Relaxed structures: P42/mnm RuO2(100) on P63/mmc Co(0001)

4 cells of RuO2(100) on 10 of Co(0001), with [010] along [1-100]; the film is strained by −0.9% and −4.4% in the plane and +3.8% along its normal. The learned potential PET-MAD placed the film on the substrate, for up to three pairs of terminations. DFT then relaxed up to 6 Å on each side of the interface, with the rest of the substrate held and the rest of the film rigid, and the same atoms of each slab alone.

The interface (60 Co, 48 O and 24 Ru atoms), relaxed in r2SCAN+rVV10:
132
Lattice="0 4.2717 0 -12.3313 0 0 0 0 38.4" pbc="T T F"
Co -9.865 1.424 6.794
Co -7.399 1.424 6.794
Co -4.933 1.424 6.794
Co -2.466 1.424 6.794
Co 0 1.424 6.794
Co -11.098 3.56 6.794
Co -8.632 3.56 6.794
Co -6.166 3.56 6.794
Co -3.699 3.56 6.794
Co -1.233 3.56 6.794
Co -11.098 0.712 8.795
Co -8.632 0.712 8.795
Co -6.166 0.712 8.795
Co -3.699 0.712 8.795
Co -1.233 0.712 8.795
Co -9.865 2.848 8.795
Co -7.399 2.848 8.795
Co -4.933 2.848 8.795
Co -2.466 2.848 8.795
Co 0 2.848 8.795
Co -9.865 1.424 10.796
Co -7.399 1.424 10.796
Co -4.933 1.424 10.796
Co -2.466 1.424 10.796
Co 0 1.424 10.796
Co -11.098 3.56 10.796
Co -8.632 3.56 10.796
Co -6.166 3.56 10.796
Co -3.699 3.56 10.796
Co -1.233 3.56 10.796
Co -6.166 0.722 12.735
Co -7.403 2.841 12.746
Co -4.928 2.841 12.746
Co -11.101 0.7 12.783
Co -8.641 0.713 12.752
Co -3.69 0.713 12.752
Co -1.231 0.7 12.783
Co -9.868 2.836 12.773
Co -2.463 2.836 12.772
Co 0 2.833 12.807
Co -6.166 3.575 14.704
Co -7.412 1.404 14.786
Co -4.92 1.404 14.786
Co -8.634 3.575 14.769
Co -3.699 3.575 14.769
Co -9.881 1.421 14.861
Co -2.451 1.421 14.86
Co 0 1.403 14.885
Co -11.093 3.56 14.869
Co -1.24 3.56 14.868
Co -7.343 2.886 16.644
Co -4.991 2.886 16.644
Co -6.166 0.716 16.749
Co -8.603 0.707 16.807
Co -3.729 0.707 16.807
Co -9.766 2.905 16.78
Co -2.568 2.905 16.78
Co -0.001 2.881 16.806
Co -11.072 0.665 16.926
Co -1.259 0.665 16.923
O -6.169 2.031 18.119
O -0.004 1.589 18.22
O -9.405 1.736 18.255
O -2.936 1.74 18.256
Ru -10.908 2.865 19.11
Ru -7.797 2.918 19.072
Ru -4.542 2.919 19.073
Ru -1.43 2.864 19.111
O -6.17 3.828 19.806
O -9.344 3.8 19.898
O -2.994 3.801 19.898
O -0.003 3.859 19.98
O -7.722 1.648 20.523
O -4.618 1.648 20.523
O -10.813 1.683 20.647
O -1.526 1.683 20.646
Ru -6.17 0.756 21.343
Ru -9.263 0.761 21.396
Ru -3.077 0.761 21.396
Ru -0.004 0.785 21.467
O -7.707 4.125 22.229
O -4.633 4.125 22.229
O -10.787 4.146 22.293
O -1.553 4.146 22.292
O -6.17 1.991 22.842
O -9.242 2.002 22.87
O -3.098 2.002 22.87
O -0.004 2.013 22.913
Ru -10.788 2.892 23.745
Ru -7.705 2.888 23.719
Ru -4.635 2.888 23.718
Ru -1.552 2.892 23.745
O -9.253 3.777 24.6
O -6.17 3.777 24.6
O -3.087 3.777 24.6
O -0.004 3.777 24.6
O -10.795 1.641 25.188
O -7.712 1.641 25.188
O -4.63 1.641 25.188
O -1.547 1.641 25.188
Ru -9.254 0.768 26.053
Ru -6.171 0.768 26.053
Ru -3.088 0.768 26.053
Ru -0.005 0.768 26.053
O -10.794 4.162 26.903
O -7.712 4.162 26.903
O -4.629 4.162 26.903
O -1.546 4.162 26.903
O -9.253 2.028 27.525
O -6.17 2.028 27.525
O -3.087 2.028 27.525
O -0.004 2.028 27.525
Ru -10.795 2.913 28.382
Ru -7.712 2.913 28.382
Ru -4.629 2.913 28.382
Ru -1.546 2.913 28.382
O -9.253 3.805 29.225
O -6.171 3.805 29.225
O -3.088 3.805 29.225
O -0.005 3.805 29.225
O -10.794 1.679 29.869
O -7.711 1.679 29.869
O -4.628 1.679 29.869
O -1.545 1.679 29.869
Ru -9.254 0.7 30.704
Ru -6.171 0.7 30.704
Ru -3.088 0.7 30.704
Ru -0.005 0.7 30.704
O -10.796 0.092 31.616
O -7.713 0.092 31.616
O -4.63 0.092 31.616
O -1.548 0.092 31.616

The strained slab of P42/mnm RuO2(100) alone (48 O and 24 Ru atoms), relaxed in r2SCAN+rVV10:
72
Lattice="0 4.2717 0 -12.3313 0 0 0 0 26.88" pbc="T T F"
O -9.253 2.24 6.688
O -6.17 2.24 6.688
O -3.088 2.24 6.688
O -0.005 2.24 6.688
Ru -10.795 2.801 7.633
Ru -7.712 2.801 7.633
Ru -4.629 2.801 7.633
Ru -1.546 2.801 7.633
O -9.253 3.784 8.467
O -6.17 3.784 8.467
O -3.087 3.784 8.467
O -0.005 3.784 8.467
O -10.795 1.634 9.111
O -7.712 1.634 9.111
O -4.629 1.634 9.111
O -1.546 1.634 9.111
Ru -9.253 0.746 9.955
Ru -6.17 0.746 9.955
Ru -3.088 0.746 9.955
Ru -0.005 0.746 9.955
O -10.795 4.117 10.804
O -7.712 4.117 10.804
O -4.629 4.117 10.804
O -1.546 4.117 10.804
O -9.253 1.978 11.432
O -6.17 1.978 11.432
O -3.088 1.978 11.432
O -0.005 1.978 11.432
Ru -10.795 2.858 12.284
Ru -7.712 2.858 12.284
Ru -4.629 2.858 12.284
Ru -1.546 2.858 12.284
O -9.253 3.742 13.143
O -6.17 3.742 13.143
O -3.087 3.742 13.143
O -0.005 3.742 13.143
O -10.796 1.606 13.731
O -7.713 1.606 13.731
O -4.63 1.606 13.731
O -1.547 1.606 13.731
Ru -9.254 0.734 14.597
Ru -6.171 0.734 14.597
Ru -3.088 0.734 14.597
Ru -0.006 0.734 14.597
O -10.795 4.128 15.446
O -7.712 4.128 15.446
O -4.629 4.128 15.446
O -1.546 4.128 15.446
O -9.254 1.993 16.068
O -6.171 1.993 16.068
O -3.088 1.993 16.068
O -0.005 1.993 16.068
Ru -10.796 2.879 16.925
Ru -7.713 2.879 16.925
Ru -4.63 2.879 16.925
Ru -1.547 2.879 16.925
O -9.254 3.77 17.769
O -6.171 3.77 17.769
O -3.088 3.77 17.769
O -0.005 3.77 17.769
O -10.794 1.645 18.413
O -7.711 1.645 18.413
O -4.628 1.645 18.413
O -1.546 1.645 18.413
Ru -9.254 0.665 19.247
Ru -6.172 0.665 19.247
Ru -3.089 0.665 19.247
Ru -0.006 0.665 19.247
O -10.796 0.057 20.159
O -7.714 0.057 20.159
O -4.631 0.057 20.159
O -1.548 0.057 20.159
